Relaxed surfaces of Be2ZnSe3 (Cmc21)

Miller indices refer to the conventional cell with roughly a = 11.3 Å, b = 6.5 Å, c = 6.1 Å. A slab's termination, or an adsorbate's site, needn't be the most stable one. Unless it was free, the lattice is the bulk crystal's, which may come from another functional.

A (110) slab (8 Be, 12 Se and 4 Zn atoms), relaxed in r2SCAN+rVV10:
24
Lattice="6.1602 0 0 0 6.4823 0 0 0 23.3089" pbc="T T F"
Se 2.209 1.297 6.873
Se 5.552 5.388 6.939
Be 0.204 0.823 7.438
Zn 3.275 5.75 7.435
Be 3.011 2.156 8.745
Se 5.283 2.234 8.696
Be 6.115 4.327 8.802
Se 2.209 4.235 8.981
Se 2.39 1.004 10.585
Zn 6.112 1.066 10.698
Se 5.285 5.249 10.692
Be 3.033 5.348 10.745
Zn 3.032 2.178 12.611
Be 6.113 4.379 12.564
Se 2.205 4.477 12.617
Se 5.47 2.24 12.724
Se 5.289 5.491 14.328
Be 3.035 5.4 14.507
Se 2.203 1.01 14.613
Be 6.091 1.088 14.564
Be 3.284 2.422 15.87
Zn 0.194 3.977 15.874
Se 5.289 1.948 16.436
Se 2.472 4.338 16.37

A (100) slab (8 Be, 12 Se and 4 Zn atoms), relaxed in r2SCAN+rVV10 with the first 8 atoms held:
24
Lattice="6.1602 0 0 0 6.4854 0 0 0 23.2587" pbc="T T F"
Se 2.247 2.232 10.581
Se 5.327 4.253 10.581
Be 0 2.186 10.676
Be 3.08 4.299 10.676
Zn 3.086 1.121 12.583
Se 5.516 1.231 12.583
Se 2.436 5.255 12.583
Zn 0.006 5.365 12.583
Se 2.503 1.896 6.82
Se 5.584 4.59 6.82
Zn 0.282 2.457 7.377
Zn 3.362 4.029 7.377
Be 3.065 1.083 8.803
Be 6.145 5.403 8.803
Se 5.331 1.011 8.962
Se 2.251 5.475 8.962
Be 6.145 2.152 14.543
Be 3.065 4.333 14.543
Se 2.245 2.245 14.599
Se 5.325 4.241 14.599
Be 3.266 0.766 15.812
Be 0.186 5.72 15.812
Se 5.337 1.054 16.288
Se 2.257 5.431 16.288

A (010) slab (16 Be, 24 Se and 8 Zn atoms), relaxed in r2SCAN+rVV10:
48
Lattice="6.1602 0 0 0 11.2259 0 0 0 24.8893" pbc="T T F"
Se 5.341 2.015 6.848
Se 5.341 9.211 6.848
Se 5.61 5.613 7.001
Be 3.367 1.877 7.529
Be 3.367 9.349 7.529
Zn 3.367 5.613 7.567
Se 2.376 0 7.959
Zn 6.035 0 7.98
Be 6.057 3.719 8.064
Be 6.057 7.506 8.064
Se 2.211 3.602 8.178
Se 2.211 7.624 8.178
Se 5.292 3.617 10.198
Se 5.292 7.609 10.198
Be 3.049 3.704 10.283
Be 3.049 7.522 10.283
Zn 3.049 0 10.362
Se 5.479 0 10.403
Se 2.393 5.613 11.22
Zn 6.117 5.613 11.31
Be 6.106 1.903 11.368
Se 2.197 2.004 11.444
Se 2.197 9.222 11.444
Be 6.106 9.322 11.368
Se 5.278 2.004 13.446
Se 5.278 9.222 13.446
Be 3.026 1.903 13.521
Be 3.026 9.322 13.521
Zn 3.037 5.613 13.579
Se 5.473 5.613 13.669
Se 2.399 0 14.486
Zn 6.129 0 14.527
Be 6.129 3.704 14.606
Be 6.129 7.522 14.606
Se 2.212 3.617 14.691
Se 2.212 7.609 14.691
Se 5.291 3.602 16.711
Se 5.291 7.624 16.711
Be 2.977 3.719 16.826
Be 2.977 7.506 16.826
Zn 2.955 0 16.909
Se 5.456 0 16.93
Zn 0.287 5.613 17.323
Be 0.287 1.877 17.361
Be 0.287 9.349 17.361
Se 2.53 5.613 17.889
Se 2.261 2.015 18.042
Se 2.261 9.211 18.042

A (310) slab (16 Be, 24 Se and 8 Zn atoms), relaxed in r2SCAN+rVV10:
48
Lattice="6.1602 0 0 0 11.2313 0 0 0 24.9004" pbc="T T F"
Se 2.535 7.342 6.785
Se 2.26 0.128 6.854
Se 2.258 3.74 7.079
Be 0.285 0.083 7.542
Zn 0.34 7.444 7.508
Be 0.229 3.706 7.607
Be 2.965 1.868 8.02
Se 5.288 1.873 7.955
Zn 2.97 9.374 8.035
Be 2.98 5.586 8.063
Se 5.29 5.484 8.194
Se 5.459 9.495 8.197
Se 2.4 1.744 10.205
Se 2.212 5.748 10.196
Zn 6.134 1.838 10.306
Be 6.129 5.656 10.296
Se 2.212 9.354 10.408
Be 6.126 9.363 10.357
Se 5.283 7.493 11.229
Be 3.029 7.491 11.31
Zn 3.032 3.78 11.371
Be 3.028 11.19 11.371
Se 5.467 3.876 11.452
Se 5.279 11.106 11.456
Se 2.199 0.129 13.444
Se 2.387 7.359 13.448
Be 6.108 0.045 13.53
Zn 6.112 7.454 13.529
Be 6.11 3.744 13.591
Se 2.203 3.742 13.671
Be 3.046 1.872 14.543
Se 5.292 1.881 14.492
Be 3.049 5.579 14.605
Zn 3.054 9.397 14.594
Se 5.292 5.487 14.705
Se 5.48 9.491 14.695
Se 2.378 1.74 16.703
Se 2.21 5.751 16.707
Be 6.06 5.649 16.837
Zn 6.05 1.861 16.866
Se 2.208 9.362 16.945
Be 6.045 9.367 16.88
Be 3.309 7.529 17.293
Zn 3.42 3.791 17.393
Be 3.365 11.152 17.358
Se 5.338 7.495 17.821
Se 5.341 11.107 18.047
Se 5.615 3.893 18.115
